Monoclinic MgCu2SnSe2S2 from first principles

This crystal was built from MgAg2SnS4 (P-42m; itself a constructed crystal) by replacing Ag by Cu, then making a 1 + 1 superlattice of S and Se (100) planes.

Method
VASP relaxed the cell in r2SCAN, with PBE PAW potentials (Mg, S, Cu, Se, Sn_d), a 500 eV cutoff, Gaussian smearing of 0.1 eV. That geometry also served for the hybrid HSE06 (VASP). A copy was also relaxed with PBEsol (VASP) and the machine-learned potential MACE-MPA-0.

Computing times, on virtual CPUs of a shared Intel Xeon server
Method | k-points | One run
r2SCAN (VASP) | 7×7×7 | not given
PBEsol (VASP) | 7×7×7 | not given
SCAN+rVV10 (VASP) | 7×7×7 | not given
rSCAN (GPAW) | 7×7×7 | 4.3 min on 8 CPUs
HSE06 (VASP) | 4×4×4 | not given
MACE-MPA-0 | n/a | under 1 s on 1 CPU
One run is the wall time to compute the 8-atom cell from scratch, at fixed geometry with those k-points, plus any analysis of its bands, orbitals and charges, which differs between methods.

The formation energy's elemental references include the S8 molecule. Optical values are for the mean permittivity over polarisations, from direct transitions, broadened by 0.1 eV or more, and lack excitons, local fields and phonons. They have a k-mesh of their own (10×10×10), which can leave them a few per cent off. The onset of absorption is not the band gap. In tests on known crystals, it was typically 23% too low in PBEsol and 8% too low in r2SCAN.

Structure
The crystal is monoclinic (P2). Its primitive cell in extended XYZ format, in Å:
8
Lattice="0.0336 -5.5603 0 -5.6437 0.0342 0 0 0 -5.6527" pbc="T T T"
Mg -2.805 -2.763 -2.734
Se -1.443 -1.218 -4.243
Se -4.167 -4.308 -4.243
S -4.25 -1.279 -1.429
S -1.36 -4.247 -1.429
Cu 0 0 -2.693
Cu -2.822 0.017 -0.193
Sn 0.017 -2.78 -5.648

Properties
Property | Method and value
Band gap (eV) | r2SCAN gives 0.08, HSE06 gives 0.78, PBEsol gives 0.00
Formation energy (eV/atom) | r2SCAN gives −0.673, PBEsol gives −0.553, MACE-MPA-0 gives −0.560
Volume per atom (Å³) | r2SCAN gives 22.17, PBEsol gives 21.83, MACE-MPA-0 gives 22.83
Onset of strong absorption (10 per μm), in eV | r2SCAN gives 1.36
Reflectance at 589 nm (%) | r2SCAN gives 22.8, PBEsol gives 24.8
Refractive index at 589 nm | r2SCAN gives 2.64, PBEsol gives 2.76

Stability
At 0 K, MACE-MPA-0 finds no imaginary vibration in a supercell of 64 atoms.